Relaxed structures: amorphous Co65B20Si15

A learned potential made each cell by melting and quenching, and DFT then relaxed it at 0 K.

A cell of the glass, with its volume free (B20Co64Si15), relaxed in r2SCAN:
99
Lattice="9.8716 0 0 0 9.8716 0 0 0 9.8716" pbc="T T T"
Co 7.968 0.742 0.252
B 7.503 6.204 0.373
Si 1.856 4.763 0.57
Co 9.612 5.817 0.612
B 2.341 0.5 0.905
Co 6.184 2.176 0.935
Co 1.999 7.159 0.869
Si 4.091 6.103 0.975
Si 8.419 2.97 1.144
Co 6.05 7.279 1.06
B 0.038 7.728 1.178
Co 2.396 2.62 1.277
Co 4.337 3.901 1.442
Co 3.869 8.999 1.448
Co 0.324 1.375 1.486
Co 6.619 4.785 1.475
Co 8.825 9.302 1.985
Co 0.349 3.98 2.128
Co 6.217 9.641 2.067
Co 8.165 6.926 2.295
Co 1.335 8.98 2.276
Si 4.632 1.426 2.428
B 8.418 4.748 2.432
B 0.896 6.817 2.568
Co 7.727 1.443 2.746
Co 2.49 5.229 2.677
B 7.112 3.354 2.775
Co 2.622 0.749 3.04
Co 4.985 6.068 3.026
Si 3.107 7.54 3.037
B 6.391 7.617 2.951
B 5.442 4.037 3.116
Si 1.284 2.464 3.386
Co 3.59 3.118 3.803
Co 9.582 5.639 3.765
B 6.129 0.627 3.945
Co 9.693 0.84 3.937
Co 4.959 8.6 3.924
Co 7.12 5.176 3.962
Co 9.859 8.205 3.99
Co 7.517 9.043 3.993
Co 8.786 3.272 4.196
Co 6.297 2.663 4.481
Co 1.723 6.6 4.475
B 3.074 5.119 4.742
B 5.898 6.779 4.667
Co 4.254 0.904 4.811
B 7.841 1.219 4.768
Co 1.259 4.169 4.753
Co 4.997 4.668 5.042
Si 8.111 7.032 4.971
Co 2.509 8.875 5.006
B 0.748 9.721 5.269
Co 4.019 6.865 5.442
Co 1.985 1.529 5.453
B 4.642 2.639 5.632
B 7.286 4.054 5.609
B 4.406 8.951 5.853
Co 6.245 0.753 6.071
B 0.06 1.393 6.081
Co 6.315 8.249 6.055
Co 8.734 9.654 6.057
Co 3.09 3.645 6.225
Co 9.161 5.027 6.155
Si 0.577 7.633 6.151
Co 8.144 2.381 6.472
Co 6.567 5.821 6.5
Co 1.918 5.697 6.629
B 3.172 0.138 6.651
Co 0.752 3.087 6.986
Co 5.776 3.487 7.065
Co 8.455 7.418 7.149
Si 4.326 5.372 7.212
Si 2.931 7.822 7.247
Co 1.213 9.666 7.197
B 7.652 4.229 7.306
Co 3.94 1.788 7.408
Co 4.84 9.425 7.758
Co 7.332 9.457 7.992
B 9.269 9.018 8.127
Co 9.318 1.266 8.213
Si 6.249 1.474 8.311
Si 0.523 5.072 8.293
Si 6.397 7.39 8.289
Co 2.596 3.616 8.541
Co 8.206 5.658 8.515
Co 0.724 7.392 8.504
Co 2.849 5.982 8.798
Co 1.753 1.505 8.936
Co 7.481 3.255 8.992
Co 5.674 5.356 9.11
Co 2.694 9.175 9.097
Si 4.87 3.23 9.183
Co 4.328 7.644 9.259
Co 0.283 3.212 9.575
Co 4.15 1.144 9.834
Co 8.33 7.97 9.751
Si 5.89 9.311 9.818
Co 0.492 9.419 9.838

A cell of the glass, with its volume free (B20Co66Si15), relaxed in r2SCAN:
101
Lattice="9.9777 0 0 0 9.9777 0 0 0 9.9777" pbc="T T T"
Co 4.301 5.436 0.014
B 3.616 1.963 0.216
Si 2.024 5.098 0.192
Co 2.546 7.279 0.273
B 1.953 2.166 0.398
B 8.596 5.384 0.399
Co 8.569 3.432 0.746
Si 0.344 0.891 0.831
Co 2.548 0.023 0.897
B 6.75 0.16 1.078
Si 0.555 8.258 1.083
Co 8.328 7.218 1.186
Co 4.916 9.145 1.192
Si 6.756 2.303 1.342
Co 3.221 3.583 1.377
Co 0.718 3.28 1.529
Co 5.817 6.736 1.512
B 3.961 7.434 1.602
Co 5.386 4.173 1.733
B 6.744 8.518 1.771
Co 4.71 1.615 1.871
Co 0.234 5.713 1.893
Co 8.573 9.45 1.899
Co 7.554 5.172 2.23
Co 3.421 5.706 2.35
Co 8.765 1.733 2.437
Co 2.276 1.866 2.556
Co 2.349 8.011 2.595
Co 0.92 0.051 3.09
Co 6.401 0.216 3.144
Si 3.644 9.88 3.096
Co 9.174 3.921 3.305
Co 9.863 7.915 3.31
Co 1.716 4.182 3.402
B 8.907 6.156 3.382
Co 7.346 7.553 3.416
Co 6.591 3.027 3.539
Co 4.755 7.845 3.525
Si 5.681 5.501 3.607
Co 3.946 3.331 3.786
Si 1.395 6.337 3.842
B 4.949 1.567 4.007
Co 8.644 0.049 4.293
B 8.24 2.098 4.324
Co 0.329 2.171 4.372
Co 2.563 1.136 4.723
Co 3.636 5.876 4.668
Co 7.772 5.283 4.816
Co 2.084 8.552 4.864
B 2.121 3.075 4.955
Si 6.763 9.046 5.131
Si 8.722 7.409 5.244
Co 4.622 9.89 5.217
Co 6.561 1.447 5.449
B 7.338 3.383 5.385
Co 5.968 6.929 5.508
Co 0.536 0.221 5.65
Co 5.428 4.105 5.613
Co 0.42 4.345 5.6
Si 4.029 2.222 6.101
Co 1.618 6.415 6.076
Co 3.815 7.65 6.262
Si 9.098 2.235 6.421
Co 3.011 4.316 6.366
B 8.45 4.258 6.466
B 4.59 5.786 6.527
Co 1.488 2.339 6.779
Co 2.731 9.91 6.778
Co 9.956 8.46 6.909
Co 9.268 6.087 6.991
Co 6.889 5.394 7.144
Co 7.562 8.009 7.134
Si 5.489 8.896 7.115
B 2.163 8.059 7.213
Co 7.956 0.415 7.339
Co 6.859 2.881 7.352
Co 4.991 0.98 7.699
Co 1.075 4.721 7.913
B 1.014 6.952 7.893
Si 4.943 4.354 7.993
Si 0.196 0.59 8.072
Co 3.054 6.2 8.066
Co 5.422 6.862 8.199
Co 8.646 4.328 8.481
Co 2.539 1.086 8.712
B 6.635 1.35 8.718
Co 3.826 8.849 8.744
Co 2.927 3.468 8.768
Si 7.786 6.72 8.905
Co 1.354 8.777 8.919
Co 0.424 2.589 9.101
Co 8.886 8.801 9.158
Co 6.431 9.201 9.213
B 7.394 2.851 9.285
Co 5.296 2.734 9.507
Co 0.125 6.513 9.518
B 4.569 0.585 9.686
Co 6.66 4.897 9.785
Co 8.199 1.034 9.928
B 0.094 4.493 9.914
B 4.61 7.453 9.93

A cell of the glass, with its volume free (B20Co64Si15), relaxed in r2SCAN:
99
Lattice="9.8827 0 0 0 9.8827 0 0 0 9.8827" pbc="T T T"
B 0.499 6.936 0.056
Co 8.13 0.464 0.184
B 5.126 4.514 0.491
Co 3.284 0.548 0.621
Co 6.041 2.754 0.559
B 9.246 4.71 0.562
Co 8.645 2.779 0.842
Co 0.693 1.12 0.923
Co 3.625 2.934 1.1
Si 3.12 5.152 1.114
Co 7.137 4.895 1.165
Co 9.348 8.259 1.245
B 9.014 6.299 1.425
B 6.777 0.957 1.642
Co 1.135 3.536 1.55
Co 5.467 8.984 1.593
Co 3.375 7.772 1.659
B 7.493 9.143 1.711
Co 1.2 6.142 1.835
Si 1.526 9.159 2.022
Si 5.303 6.247 2.209
Co 7.357 7.212 2.225
Co 8.779 0.68 2.394
Co 4.988 1.501 2.451
Co 5.133 4.015 2.537
B 3.719 9.659 2.537
B 9.589 2.448 2.563
Co 9.068 4.652 2.599
Co 2.544 1.611 2.841
Co 7.213 2.72 2.818
B 8.537 8.671 3.12
Co 2.727 4.181 3.173
Si 2.906 6.498 3.518
Co 6.815 0.102 3.618
Co 0.391 7.705 3.584
Co 5.087 7.801 3.795
Co 6.903 5.413 3.883
Co 0.815 0.54 3.969
Co 0.691 3.117 4.014
Co 2.694 8.665 3.967
Si 0.777 5.366 4.12
B 5.932 3.692 4.276
Co 4.494 0.278 4.384
Co 8.683 1.728 4.47
Si 7.346 7.581 4.497
Co 4.074 2.775 4.605
Co 4.496 5.274 4.614
Si 8.479 3.982 4.735
B 2.224 2.183 4.857
Co 8.817 9.13 5.074
Co 6.227 1.96 5.193
B 1.125 8.786 5.221
Co 1.782 6.844 5.556
B 7.545 0.671 5.714
Co 2.152 4.176 5.655
B 7.825 5.8 5.665
Si 4.075 8.06 5.828
Co 6.162 9.185 5.766
Co 2.598 0.307 5.855
B 0 7.584 5.925
B 4.516 1.399 6.088
Co 0.783 1.837 6.14
Co 6.542 4.261 6.089
Co 5.984 6.637 6.061
B 9.07 0.821 6.441
Co 9.652 5.36 6.375
Co 8.224 2.634 6.677
Si 4.359 4.273 6.658
Co 8.152 7.514 6.984
Co 3.049 2.456 7.077
Co 0.419 9.319 7.051
B 7.791 5.522 7.44
Si 2.189 5.589 7.426
Co 2.667 8.248 7.542
Si 0.78 3.512 7.556
Co 4.281 6.371 7.597
Co 7.55 0.15 7.67
Co 4.21 0.364 7.741
Co 5.476 2.436 7.671
Co 0.552 7.04 7.939
Co 5.606 8.356 7.855
Si 1.996 0.669 8.169
B 6.543 6.634 8.253
Co 9.649 1.494 8.464
Co 8.723 4.089 8.576
Co 6.275 4.637 8.574
Si 7.441 2.229 8.776
Co 3.728 4.301 8.883
Si 9.113 8.699 8.87
B 3.931 2.073 9.082
Co 8.375 6.371 9.328
Co 1.94 2.581 9.37
Co 1.06 4.891 9.388
Si 4.016 8.532 9.443
Co 2.571 6.664 9.459
Co 5.688 0.597 9.555
Co 1.439 8.847 9.607
Co 6.975 8.267 9.702
Co 5.143 6.5 9.852

A cell of the glass, with its volume free (B20Co66Si15), relaxed in r2SCAN:
101
Lattice="9.9593 0 0 0 9.9593 0 0 0 9.9593" pbc="T T T"
Si 3.93 1.211 0.044
Co 0.597 7.647 0.098
B 9.956 9.538 0.232
Co 2.145 9.847 0.244
B 5.634 5.053 0.541
B 8.501 4.308 0.64
Si 0.81 1.693 0.767
Co 2.871 3.074 0.766
Co 7.401 6.238 0.793
Co 8.568 0.767 1.009
B 6.7 1.685 1.034
Co 0.462 3.938 1.218
Co 2.766 7.605 1.175
B 8.612 2.728 1.396
Co 5.059 7.058 1.355
Co 6.801 3.726 1.53
Si 9.545 5.986 1.511
Co 6.275 9.55 1.636
Si 2.222 5.447 1.741
Co 8.742 8.327 1.83
Si 3.885 9.531 1.945
Co 0.678 9.667 2.114
Co 4.926 1.905 2.164
Co 4.442 4.528 2.308
Co 2.429 1.242 2.499
Co 0.923 7.332 2.524
Si 6.777 7.555 2.748
Co 0.02 2.16 2.915
Si 2.432 3.427 2.948
Co 7.408 1.715 2.952
B 8.972 0.283 3.058
B 5.95 3.377 3.317
Si 8.423 3.884 3.3
Co 6.619 5.352 3.284
Co 0.637 4.88 3.505
Si 4.499 6.432 3.499
Co 8.746 6.549 3.627
Co 4.994 8.721 3.71
Co 2.386 8.88 3.747
B 1.033 0.609 3.897
Co 7.519 9.272 3.933
Co 9.95 8.776 4.345
Co 3.728 0.684 4.412
Co 4.333 2.88 4.412
Si 1.521 6.798 4.533
Si 6.013 0.907 4.626
Co 1.719 2.427 4.798
Co 2.857 4.887 4.795
Co 8.973 1.212 4.978
Co 6.96 3.021 5.06
Co 6.387 7.255 5.097
Co 5.308 4.907 5.166
Co 9.676 3.489 5.282
Co 3.71 7.245 5.347
Co 7.956 5.154 5.382
Si 8.54 7.472 5.741
Co 1.347 0.282 5.838
B 3.12 9.166 5.809
B 7.122 9.271 5.82
B 3.738 3.658 6.211
Co 0.262 5.707 6.167
Co 5.078 9.29 6.205
Co 3.265 1.732 6.435
B 2.292 6.125 6.436
Co 1.464 8.007 6.494
Co 9.051 9.474 6.628
Co 7.078 1.124 6.785
B 5.286 7.155 6.792
Co 1.755 3.953 6.851
Co 0.161 1.939 7.034
Co 5.653 3.325 7.142
Co 8.246 3.382 7.129
Co 6.538 5.643 7.078
Co 3.998 5.385 7.222
B 8.53 5.433 7.464
Co 6.933 8.166 7.501
Co 3.625 7.776 7.587
Si 5.074 1.133 7.817
Co 9.514 7.331 7.852
Co 2.986 9.922 7.868
Co 3.589 3.216 8.336
Co 0.686 9.482 8.312
Co 1.834 6.259 8.354
B 7.061 2.349 8.519
Si 8.652 0.779 8.564
Co 1.77 1.858 8.652
B 5.22 4.615 8.693
B 7.719 6.585 8.676
Co 7.208 4.425 9.037
Co 5.524 6.66 8.965
B 2.277 8.227 9.035
Si 1.541 4.17 9.189
Co 9.275 2.827 9.301
Co 9.499 5.419 9.256
Co 6.557 0.482 9.374
B 3.576 7.062 9.383
Co 8.28 8.552 9.47
Co 5.465 2.824 9.732
Co 4.466 8.922 9.692
Co 3.699 5.22 9.907
B 6.371 8.312 9.886
